Relaxed surfaces of BaY4Ga5 (Cmcm)

Miller indices refer to the conventional cell with roughly a = 4.2 Å, b = 61.3 Å, c = 4.1 Å. A slab's termination, or an adsorbate's site, needn't be the most stable one. Unless it was free, the lattice is the bulk crystal's, which may come from another functional.

A (010) slab with BaGa5Y2 beyond the crystal's formula (4 Ba, 20 Ga and 14 Y atoms, net moment 2.6 μB), relaxed in r2SCAN+rVV10:
38
Lattice="4.0841 0 0 0 4.2412 0 0 0 67.6556" pbc="T T F"
Ba 3.063 0 7.262
Ga 1.021 2.121 8.735
Ga 3.063 2.121 10
Y 1.021 0 11.261
Ga 3.063 2.121 12.406
Ga 1.021 2.121 13.833
Y 3.063 0 14.557
Y 1.021 2.121 16.93
Ga 3.063 0 17.657
Ga 1.021 0 19.247
Y 3.063 2.121 19.98
Y 1.021 0 22.337
Ga 3.063 2.121 23.091
Ga 1.021 2.121 24.501
Y 3.063 0 25.7
Ga 1.021 2.121 26.907
Ga 3.063 2.121 28.356
Y 1.021 0 29.002
Ba 3.063 2.121 31.971
Ba 1.021 0 35.669
Y 3.063 2.121 38.653
Ga 1.021 0 39.29
Ga 3.063 0 40.743
Y 1.021 2.121 41.951
Ga 3.063 0 43.15
Ga 1.021 0 44.561
Y 3.063 2.121 45.313
Y 1.021 0 47.671
Ga 3.063 2.121 48.402
Ga 1.021 2.121 49.994
Y 3.063 0 50.72
Y 1.021 2.121 53.093
Ga 3.063 0 53.818
Ga 1.021 0 55.245
Y 3.063 2.121 56.389
Ga 1.021 0 57.651
Ga 3.063 0 58.917
Ba 1.021 2.121 60.389

A (010) slab with BaGa beyond the crystal's formula (4 Ba, 16 Ga and 12 Y atoms, net moment 2.2 μB), relaxed in r2SCAN+rVV10:
32
Lattice="4.0841 0 0 0 4.2412 0 0 0 61.0506" pbc="T T F"
Ba 1.021 0 7.57
Ga 3.063 2.121 9.058
Ga 1.021 2.121 10.552
Y 3.063 0 11.254
Y 1.021 2.121 13.624
Ga 3.063 0 14.351
Ga 1.021 0 15.942
Y 3.063 2.121 16.677
Y 1.021 0 19.033
Ga 3.063 2.121 19.786
Ga 1.021 2.121 21.196
Y 3.063 0 22.395
Ga 1.021 2.121 23.602
Ga 3.063 2.121 25.05
Y 1.021 0 25.697
Ba 3.063 2.121 28.669
Ba 1.021 0 32.371
Y 3.063 2.121 35.356
Ga 1.021 0 35.995
Ga 3.063 0 37.447
Y 1.021 2.121 38.655
Ga 3.063 0 39.854
Ga 1.021 0 41.265
Y 3.063 2.121 42.016
Y 1.021 0 44.373
Ga 3.063 2.121 45.106
Ga 1.021 2.121 46.699
Y 3.063 0 47.426
Y 1.021 2.121 49.796
Ga 3.063 0 50.499
Ga 1.021 0 51.993
Ba 3.063 2.121 53.48

A (010) slab (2 Ba, 10 Ga and 8 Y atoms, net moment 1.2 μB), relaxed in r2SCAN+rVV10:
20
Lattice="4.0841 0 0 0 4.2412 0 0 0 42.8635" pbc="T T F"
Ba 1.021 0 8.067
Y 3.063 2.121 10.862
Ga 1.021 0 11.543
Ga 3.063 0 12.981
Y 1.021 2.121 14.191
Ga 3.063 0 15.391
Ga 1.021 0 16.804
Y 3.063 2.121 17.548
Y 1.021 0 19.913
Ga 3.063 2.121 20.637
Ga 1.021 2.121 22.231
Y 3.063 0 22.959
Y 1.021 2.121 25.322
Ga 3.063 0 26.071
Ga 1.021 0 27.482
Y 3.063 2.121 28.679
Ga 1.021 0 29.89
Ga 3.063 0 31.326
Y 1.021 2.121 32.007
Ba 3.063 0 34.8
